Relaxed structures: Sr0.5Pb0.5SnO3/Ba0.5Sr0.5Zr0.75Sn0.25O3 on SrHf0.75Ti0.25O3(001)

Each layer is strained to the substrate's lattice, and an alloy is one ordered cell. In a superlattice, the layers' middles were held while the interfaces relaxed.

Bulk Sr0.5Pb0.5SnO3, strained in its (001) plane, started from a⁻a⁻c⁺ tilts (Sr0.5Pb0.5SnO3), relaxed in r2SCAN:
{"group": "P2_1/m", "cell": {"a": 5.716, "b": 8.15, "c": 5.716, "beta": 90.0}, "sites": [["O", "2e", 0.0634, 0.75, 0.0124], ["O", "2e", 0.4365, 0.75, 0.5061], ["O", "4f", 0.2211, 0.0379, 0.2787], ["O", "4f", 0.287, 0.0291, 0.7862], ["Pb", "2e", 0.005, 0.25, 0.5174], ["Sn", "2a", 0, 0, 0], ["Sn", "2d", 0.5, 0, 0.5], ["Sr", "2e", 0.4951, 0.25, 0.0235]]}

Bulk Sr0.5Pb0.5SnO3, strained in its (001) plane, started from a⁻a⁻c⁻ tilts (Sr0.5Pb0.5SnO3), relaxed in r2SCAN:
{"group": "P2/c", "cell": {"a": 5.716, "b": 5.716, "c": 8.187, "beta": 90.54}, "sites": [["O", "2e", 0, 0.046, 0.25], ["O", "2f", 0.5, 0.4505, 0.25], ["O", "4g", 0.2054, 0.2951, 0.519], ["O", "4g", 0.2885, 0.2115, 0.9783], ["Pb", "2f", 0.5, 0.0093, 0.25], ["Sn", "2a", 0, 0, 0], ["Sn", "2b", 0.5, 0.5, 0], ["Sr", "2e", 0, 0.497, 0.25]]}

A superlattice of the two layers (5 Ba, 72 O, 6 Pb, 16 Sn, 13 Sr and 8 Zr atoms), relaxed in r2SCAN:
120
Lattice="5.716 0 0 0 5.716 0 0.0056 -0.0048 49.7679" pbc="T T T"
Zr 5.71 0.014 0.024
Sn 2.876 2.89 0.047
O 4.073 1.245 0.119
O 4.534 4.045 0.275
Ba 2.861 0.002 2.127
O 0.106 0.058 2.132
O 2.658 2.861 2.137
Sr 0.025 2.828 2.177
O 4.487 1.666 4.183
Sn 2.843 2.858 4.238
O 4.09 4.454 4.177
Zr 0.003 5.715 4.238
O 1.621 1.25 4.298
O 1.195 4.04 4.307
Sr 5.698 2.842 6.338
O 2.908 2.861 6.343
Ba 2.86 5.707 6.327
O 5.682 0.016 6.351
O 4.003 1.142 8.465
O 1.109 1.749 8.465
Zr 2.86 2.856 8.466
O 4.611 3.963 8.466
O 1.717 4.57 8.466
Zr 0.002 5.714 8.466
O 0.002 -0.001 10.584
Sr 0.002 2.855 10.6
O 2.861 2.855 10.592
Ba 2.861 5.714 10.605
O 1.637 1.242 12.699
O 4.518 1.678 12.699
Sn 2.861 2.855 12.699
O 1.204 4.033 12.698
O 4.085 4.469 12.698
Zr 0.003 5.713 12.699
Sr 0.004 2.855 14.797
O 2.862 2.855 14.805
O 0.004 5.712 14.813
Ba 2.861 5.713 14.792
Zr 0.008 0.003 16.937
O 1.102 1.756 16.906
Zr 2.853 2.86 16.934
O 1.718 4.576 16.915
O 4.011 1.155 16.959
O 4.598 3.976 16.96
Sr 0.029 2.888 19.049
Ba 2.865 0.011 19.09
O 2.753 2.853 19.066
O 0.07 5.69 19.063
O 4.56 1.71 21.033
O 4.052 4.512 21.136
Zr 0.003 0.007 21.182
Sn 2.878 2.856 21.171
O 1.212 4.03 21.25
O 1.687 1.207 21.328
O 3.123 2.824 23.243
Sr 5.704 2.891 23.218
Sr 2.897 0.014 23.265
O 5.5 5.681 23.26
O 1.199 1.638 25.045
O 1.672 4.494 25.08
Sn 2.853 2.821 25.281
Sn 0.019 5.697 25.299
O 4.031 1.143 25.461
O 4.517 4.034 25.48
O 0.336 0.03 27.338
Pb 0.016 2.753 27.308
O 2.523 2.885 27.332
Sr 2.888 5.557 27.336
O 4.465 4.099 29.081
O 4.06 1.188 29.156
Sn 2.869 2.843 29.381
Sn 5.714 5.703 29.384
O 1.649 4.485 29.607
O 1.257 1.589 29.669
Sr 2.833 0.124 31.421
O 3.222 2.814 31.424
Pb 0.032 2.952 31.418
O 5.365 5.633 31.426
O 1.27 1.588 33.159
O 1.646 4.489 33.231
Sn 2.864 2.853 33.468
Sn 0.006 5.711 33.468
O 4.081 1.217 33.705
O 4.458 4.118 33.777
O 0.368 0.066 35.506
Pb 5.693 2.754 35.506
O 2.501 2.888 35.506
Sr 2.891 5.577 35.506
O 4.458 4.118 37.234
O 4.081 1.217 37.306
Sn 2.864 2.853 37.543
Sn 0.006 5.711 37.543
O 1.646 4.489 37.78
O 1.27 1.588 37.852
Sr 2.836 0.13 39.581
O 3.227 2.819 39.581
Pb 0.034 2.953 39.581
O 5.359 5.64 39.581
O 1.268 1.592 41.31
O 1.647 4.492 41.386
Sn 5.72 -0.003 41.614
Sn 2.866 2.854 41.617
O 4.078 1.215 41.849
O 4.459 4.119 41.927
O 0.358 0.074 43.65
Pb 5.703 2.758 43.657
O 2.509 2.883 43.655
Sr 2.892 5.581 43.657
O 4.485 4.093 45.41
O 4.064 1.202 45.493
Sn 0.014 -0.002 45.682
Sn 2.856 2.858 45.696
O 1.677 4.521 45.894
O 1.256 1.607 45.998
Sr 2.851 0.136 47.717
O 3.2 2.861 47.737
O 5.433 5.627 47.714
Pb 5.687 2.961 47.76
O 1.701 4.53 49.644
O 1.254 1.662 49.673
